Relaxed surfaces of GeSi7O16 (P3121)

Miller indices refer to the conventional cell with roughly a = 10.0 Å, c = 11.1 Å. A slab's termination, or an adsorbate's site, needn't be the most stable one. Unless it was free, the lattice is the bulk crystal's, which may come from another functional.

A (01-11) slab (6 Ge, 96 O and 42 Si atoms), relaxed in r2SCAN with the first 64 atoms held:
144
Lattice="9.8644 0 0 -4.9322 13.8242 0 0 0 26.662" pbc="T T F"
Si -1.129 4.028 11.246
Ge 3.777 4.043 11.21
Si -3.594 10.984 11.247
Si 1.305 10.992 11.189
O 5.673 1.113 11.347
O 3.186 7.973 11.285
O -1.671 8.007 11.424
O 0.751 1.066 11.459
O 2.788 2.662 11.546
O 0.346 9.729 11.521
O 7.769 2.768 11.586
O 5.384 9.667 11.566
Si -0.186 13.634 11.633
Si 2.255 6.703 11.664
Si 7.26 6.703 11.664
O -2.095 10.639 11.742
Si 4.747 13.597 11.695
O 0.346 3.677 11.807
O 5.384 3.739 11.761
O 2.788 10.744 11.781
O -1.671 5.399 11.904
O 0.751 12.341 11.869
O 3.186 5.434 12.043
O -4.191 12.294 11.98
Si 1.305 2.415 12.139
Si 6.271 2.422 12.08
Si -1.129 9.379 12.081
Ge 3.777 9.364 12.118
O 8.747 0.004 12.996
O 6.317 6.901 12.96
O 1.354 6.998 12.972
O -1.096 13.817 12.953
O 6.226 2.102 13.666
O 1.371 2.217 13.739
O -1.066 9.155 13.678
O 3.762 9.058 13.821
Si 1.315 6.729 14.573
Si 6.238 6.677 14.561
Si -1.164 13.585 14.556
Si 3.785 13.56 14.592
O 8.247 3.795 14.665
O 3.251 3.735 14.796
O 5.703 10.609 14.763
O 0.793 10.657 14.774
O 0.315 5.503 14.895
O 5.228 5.457 14.895
O 2.769 12.344 14.898
O -2.165 12.353 14.888
Si 2.321 2.431 15.022
Ge 7.243 2.431 15.022
Si -0.158 9.371 14.989
O -2.164 6.341 15.146
Si 4.775 9.315 15.054
O -4.617 13.182 15.149
O 0.296 13.229 15.149
O 3.251 1.126 15.248
O 2.767 6.332 15.155
O 5.725 8.029 15.27
O 0.771 8.077 15.281
O 8.247 1.067 15.379
Si -1.147 5.126 15.451
Si 3.768 5.101 15.488
Si -3.618 11.957 15.471
Si 1.306 12.009 15.483
O -1.952 9.662 7.233
O 5.421 2.832 7.313
O 0.376 2.812 7.379
O 2.896 9.718 7.392
O -1.505 12.379 8.003
O 0.937 5.325 8.133
O 5.887 5.369 8.105
O 7.659 1.026 8.232
O 2.708 1.101 8.196
O 0.255 7.9 8.194
O 3.423 12.257 8.155
Si 1.211 1.705 8.328
Si 6.195 1.718 8.307
O -2.182 7.268 8.346
O 5.172 7.957 8.254
Si -1.223 8.559 8.266
O 0.299 0.378 8.428
O 5.222 0.441 8.404
O 2.75 7.284 8.437
Si 3.686 8.597 8.369
Si 0.344 3.911 8.641
Si 5.323 3.933 8.572
Si 2.837 10.831 8.639
Ge -2.125 10.868 8.571
Si 1.261 6.773 8.789
Si 6.204 6.809 8.78
Si 3.741 13.712 8.807
Si -1.205 13.787 8.757
O 3.967 4.219 9.447
O 1.293 2.863 9.497
O 6.265 2.897 9.459
O -1.182 9.67 9.48
O 3.77 9.784 9.522
O 1.503 11.12 9.546
O -0.948 4.196 9.603
O -3.499 11.238 9.608
O 1.246 6.507 10.399
O 6.248 6.576 10.389
O -1.208 13.497 10.362
O 3.744 13.479 10.417
O -1.232 9.524 16.22
O 1.31 2.552 16.3
O 6.095 2.585 16.333
O 3.796 9.455 16.349
O 3.958 4.914 17.123
O -0.978 4.96 17.088
O -3.451 11.759 17.099
O 1.521 11.849 17.119
O 1.3 6.266 17.215
O 6.181 6.269 17.243
O 3.812 13.124 17.232
O -1.176 13.066 17.267
Si 6.193 2.339 17.94
Si 1.226 2.362 17.914
Ge -1.252 9.194 17.938
Si 3.744 9.223 17.956
Si 0.314 5.242 18.059
Si 5.249 5.197 18.086
Si -2.21 12.087 18.109
Si 2.822 12.111 18.081
O 7.703 1.842 18.228
Si 8.624 0.515 18.343
O 0.387 8.781 18.294
O 0.24 1.18 18.445
O 2.728 2.017 18.404
Si 1.256 7.426 18.385
Si 6.109 7.393 18.45
O 5.236 8.75 18.367
Ge 3.64 0.548 18.46
O 0.83 3.798 18.549
O 2.752 8.048 18.503
O 5.247 1.19 18.592
O 5.87 3.792 18.59
O -2.236 7.929 18.641
O 3.369 10.674 18.589
O -1.647 10.698 18.707
O 0.392 6.33 19.33
O 2.852 13.245 19.317
O 5.262 6.274 19.367
O -2.308 13.18 19.367

A (10-10) slab (6 Ge, 96 O and 42 Si atoms), relaxed in r2SCAN:
144
Lattice="9.8644 0 0 0 10.8687 0 0 0 31.0117" pbc="T T F"
Si 9.517 2.062 6.551
O 8.65 1.044 7.528
O 3.691 6.127 7.517
O 0.706 2.787 7.601
O 5.411 2.582 7.838
O 2.185 8.385 7.831
O 4.899 8.502 8.015
Si 3.566 7.63 8.096
O 4.079 2.207 8.322
O 7.19 4.567 8.302
O 9.003 6.685 8.416
O 7.399 9.714 8.361
O 2.548 10.773 8.582
Si 8.545 10.818 8.71
O 0.068 9.985 8.75
Si 6.038 3.678 8.949
Si 3.477 5.302 8.921
Si 1.574 9.512 8.872
O 2.132 4.515 9.024
Si 6.011 9.232 9.003
Si 0.888 3.455 9.06
Si 8.416 5.435 9.088
Ge 3.918 0.705 9.284
O 9.432 4.196 9.525
O 4.789 4.607 9.465
O 5.324 10.616 9.473
O 3.334 6.872 9.729
O 8.252 0.73 10.121
O 1.289 2.296 10.125
O 6.539 2.797 10.182
O 6.171 8.198 10.22
O 1.78 8.826 10.343
O 7.707 5.744 10.582
O 3.444 0.961 10.929
Si 7.473 1.825 11.049
Si 2.511 7.595 11.066
Ge 7.25 7.268 11.222
Si 2.246 1.953 11.372
O 1.645 6.429 11.74
O 2.95 3.327 11.845
O 8.488 8.37 11.773
O 6.419 1.085 12.024
O 8.486 2.707 11.952
O 3.57 8.163 12.107
O 1.436 1.202 12.541
O 6.34 6.803 12.639
O 5.388 4.31 12.893
O 0.414 4.41 12.884
O 0.49 9.639 13.038
O 5.406 9.744 13.02
Si 8.896 3.625 13.213
Si 1.422 5.636 13.166
Si 8.825 9.126 13.162
Si 6.406 0.106 13.291
Ge 3.794 3.785 13.285
Si 4.011 9.045 13.394
Si 6.357 5.453 13.527
O 7.903 10.411 13.468
O 7.812 4.756 13.632
Si 1.445 10.826 13.578
O 2.918 10.185 13.744
O 2.836 5.142 13.795
O 0.873 6.648 14.27
O 3.823 2.475 14.424
O 8.658 8.143 14.438
O 9.118 2.636 14.472
O 5.965 0.893 14.622
O 4.186 8.07 14.658
O 0.885 0.551 14.971
O 5.787 5.923 14.972
Si 9.811 7.436 15.32
Si 4.949 1.853 15.424
Si 0.017 1.77 15.588
Si 4.879 7.055 15.691
O 5.817 3.072 16.041
O 0.855 8.569 16.04
O 1.033 2.73 16.39
O 9.118 6.422 16.354
O 4.186 0.987 16.539
O 8.755 1.148 16.587
O 3.726 6.349 16.573
O 5.805 7.843 16.742
O 7.769 9.349 17.217
O 7.85 4.306 17.267
Si 6.378 3.665 17.434
O 2.88 9.735 17.379
O 2.971 4.081 17.543
Si 1.425 9.039 17.484
Si 8.943 5.446 17.618
Si 1.473 3.517 17.72
Ge 8.726 10.707 17.727
Si 6.354 8.856 17.845
Si 3.964 10.866 17.799
Si 3.892 5.366 17.85
O 0.473 4.748 17.991
O 5.422 4.852 17.974
O 5.346 10.081 18.127
O 0.456 10.181 18.119
O 1.408 7.689 18.372
O 6.368 2.421 18.471
O 8.502 6.329 18.904
O 1.487 2.538 18.987
O 3.554 0.916 19.06
O 7.882 0.296 19.167
O 3.556 6.121 19.239
O 6.577 8.063 19.272
Si 7.178 1.67 19.64
Ge 2.318 7.224 19.79
Si 7.443 6.897 19.946
Si 2.54 1.798 19.962
O 8.376 2.661 20.083
O 2.775 8.748 20.43
O 6.712 5.666 20.669
O 1.607 0.826 20.829
O 1.239 6.294 20.792
O 6.221 1.327 20.886
O 3.32 2.893 20.891
O 8.267 7.62 21.283
O 0.392 3.875 21.539
O 9.721 9.885 21.547
O 4.5 10.295 21.486
Ge 8.85 2.917 21.728
Si 3.484 9.057 21.923
Si 5.82 0.168 21.952
Si 1.078 5.26 22.008
O 7.064 9.977 21.987
Si 6.507 4.979 22.14
Si 8.409 9.189 22.091
Si 1.106 10.813 22.063
Si 3.613 3.673 22.302
O 5.001 4.506 22.261
O 7.48 3.718 22.43
O 4.07 7.807 22.596
O 9.011 1.416 22.69
O 2.467 4.778 22.651
O 2.257 9.924 22.71
Si 8.498 6.861 22.916
O 9.831 5.989 22.997
O 0.479 1.041 23.174
O 7.117 6.107 23.181
O 5.638 0.836 23.411
O 3.718 2.579 23.484
O 8.624 8.365 23.495
Si 4.585 1.561 24.461

A (10-11) slab (6 Ge, 96 O and 42 Si atoms), relaxed in r2SCAN with the first 57 atoms held:
144
Lattice="9.8644 0 0 4.9322 13.8242 0 0 0 27.329" pbc="T T F"
O 10.18 1.267 11.12
Si 2.255 4.69 11.522
Si 7.26 4.69 11.522
Si 4.747 11.637 11.533
Si 9.679 11.568 11.512
O 10.18 8.113 11.925
O 2.767 1.21 11.987
O 7.701 1.221 11.993
O 6.317 3.477 12.02
O 5.228 8.124 11.971
O 3.836 10.397 12.023
O 8.747 10.358 12.043
O 1.354 3.489 12.117
Si 1.315 1.869 12.234
Si 6.238 1.868 12.181
Si 8.717 8.743 12.16
Si 3.768 8.784 12.176
O 8.194 5.231 12.733
O 3.186 5.358 12.666
O 10.615 12.102 12.712
O 5.673 12.222 12.731
O 8.247 8.293 13.64
O 0.771 1.5 13.711
O 5.725 1.499 13.663
O 3.251 8.435 13.666
Ge 3.777 4.878 14.215
Si 8.735 4.916 14.221
O 6.226 10.202 14.241
Si 6.271 11.819 14.177
Si 11.169 11.76 14.184
O 3.762 3.15 14.32
O 12.653 12.395 14.284
O 8.799 3.312 14.381
O 5.384 5.485 14.379
O 10.21 5.544 14.429
O 11.235 10.159 14.37
O 7.769 12.381 14.396
Si 4.775 2.012 14.861
Si 9.707 2.089 14.9
Ge 7.243 8.963 14.881
Si 12.185 8.963 14.881
O 10.21 12.381 15.332
O 3.866 0.789 15.38
O 8.694 0.951 15.441
O 7.769 5.544 15.365
O 11.235 7.766 15.391
O 5.384 12.44 15.382
O 2.788 5.531 15.477
O 6.226 7.723 15.52
Si 8.735 13.009 15.541
Ge 13.641 13.048 15.546
Si 6.271 6.106 15.584
Si 11.169 6.165 15.577
O 5.703 2.601 16.05
O 10.657 2.602 16.098
O 13.116 9.491 16.095
O 8.247 9.632 16.121
Ge 8.186 11.774 6.691
Ge 11.679 13.575 6.825
O 7.77 13.619 6.99
O 9.041 8.557 7.22
O 6.609 1.476 7.302
O 5.409 5.927 7.413
O 9.809 11.734 7.597
O 3.282 3.849 7.703
O 3.878 8.275 7.785
O 8.23 3.526 7.915
O 4.627 10.923 8.017
Si 3.548 9.798 8.06
O 11.917 10.18 8.241
O 7.268 11.069 8.159
Si 2.196 0.445 8.3
O 1.579 1.968 8.286
Si 9.415 7.558 8.291
Ge 4.707 4.567 8.411
Si 4.809 7.056 8.443
Si 7.162 2.419 8.473
O 8.749 6.116 8.497
O 11.913 12.818 8.496
O 10.596 4.339 8.743
Si 10.958 11.522 8.665
Si 2.082 3.44 8.754
Si 5.954 11.623 8.827
O 5.907 13.252 8.787
Si 9.003 4.552 8.894
O 5.871 3.384 8.984
O 10.606 7.805 9.341
O 3.365 0.682 9.402
O 4.023 5.967 9.38
O 5.823 7.9 9.368
O 7.997 1.458 9.519
O 2.819 3.814 10.201
O 10.544 11.164 10.195
O 5.692 11.086 10.334
O 8.342 4.304 10.361
Si 8.677 0.709 10.819
Si 11.183 7.509 10.831
Si 3.778 0.532 10.934
Si 6.261 7.51 10.887
O 13.722 12.89 10.926
O 6.326 5.904 11.018
O 11.231 5.918 10.996
O 7.734 8.142 11.031
O 12.631 8.228 11.006
O 5.232 1.213 11.101
O 8.681 12.77 11.185
O 5.634 5.63 16.989
O 10.538 5.804 17.013
O 13.062 12.493 17.081
O 8.265 12.773 17.069
O 2.947 2.938 17.335
O 6.468 0.601 17.542
Si 6.348 2.191 17.472
Si 1.481 2.279 17.495
Si 3.922 9.111 17.567
Si 8.645 9.246 17.649
O 1.379 0.696 17.697
O 7.805 2.959 17.673
O 8.792 7.652 17.721
O 4.001 7.511 17.788
O 5.266 9.993 17.756
O 10.107 9.989 17.893
Si 4.821 6.158 18.343
Si 9.824 6.534 18.322
Si 12.399 13.375 18.325
Si 7.386 13.46 18.268
Si 8.971 3.749 18.352
Si 11.396 10.632 18.481
O 5.4 2.769 18.623
O 10.367 3.061 18.582
O 12.665 9.74 18.617
Si 3.86 3.222 18.658
O 7.66 9.856 18.73
O 3.866 4.844 18.81
O 8.809 5.241 18.767
O 11.391 12.137 18.913
O 6.601 12.215 18.91
Si 6.226 10.6 18.997
O 3.547 0.66 19.114
O 8.403 0.279 19.324
O 10.799 7.09 19.397
O 5.804 6.581 19.506
O 3.062 1.998 19.628
O 5.512 10.28 20.371

A (0001) slab (3 Ge, 48 O and 21 Si atoms), relaxed in r2SCAN with the first 36 atoms held:
72
Lattice="9.8644 0 0 -4.9322 8.5428 0 0 0 27.2262" pbc="T T F"
O 8.119 0.486 11.152
O 3.261 0.617 11.211
O 0.771 4.85 11.229
O 5.725 4.888 11.198
O 3.866 3.099 11.702
O -3.548 7.401 11.738
O 1.354 7.332 11.808
O -1.171 3.151 11.866
Si 4.775 4.263 12.342
Si 2.328 0 12.384
Si 7.188 0 12.384
Si -0.158 4.28 12.426
O 3.762 5.391 12.903
O 1.384 1.141 13.03
O 6.286 1.21 12.961
O -1.066 5.444 13.067
O 5.703 3.692 13.54
O 0.793 3.655 13.571
O -1.671 7.926 13.558
O 3.186 8.057 13.617
Si 1.306 2.261 14.196
Si 6.247 2.303 14.162
Ge 3.777 6.542 14.196
Si -1.129 6.561 14.23
O 2.769 2.514 14.821
O 7.699 2.516 14.834
O 5.384 6.788 14.775
O 0.346 6.785 14.852
O 5.247 1.799 15.325
O 0.296 1.77 15.361
O -2.095 6.049 15.43
O 2.788 5.953 15.489
Si -1.164 2.016 16.007
Si 3.785 2.003 15.965
Si -3.594 6.225 16.007
Si 1.305 6.266 16.049
Ge -3.165 7.479 7.81
O 1.302 0.72 7.91
O -1.465 7.711 8.747
Si 1.159 1.725 9.132
O -0.298 2.574 9.134
O 5.695 6.826 9.227
O 2.615 2.486 9.421
Si -0.142 8.142 9.417
O 0.988 6.996 9.464
O 5.026 1.191 9.719
Si 3.716 1.984 10.507
O 3.42 6.196 10.536
O 0.804 1.059 10.596
Ge -0.752 1.869 10.742
Si 1.778 6.18 10.748
Si 5.34 6.438 10.714
O 5.849 4.694 16.4
O 3.269 0.589 16.514
O 8.141 0.63 16.564
O 0.602 4.925 16.673
O 3.869 3.144 17.122
O -1.169 3.109 17.215
O 1.491 7.334 17.249
O -3.917 7.143 17.293
Si -0.737 4.635 17.511
Si 5 4.138 17.675
Si 2.555 8.4 17.83
O -1.537 5.558 18.406
O 4.385 5.381 18.475
O 6.712 0.944 18.747
O 5.978 3.381 18.712
Si 5.068 6.863 18.658
O 3.76 7.817 18.692
Si 7.081 2.409 19.271
O -3.925 7.031 19.987
O 8.252 2.764 20.183
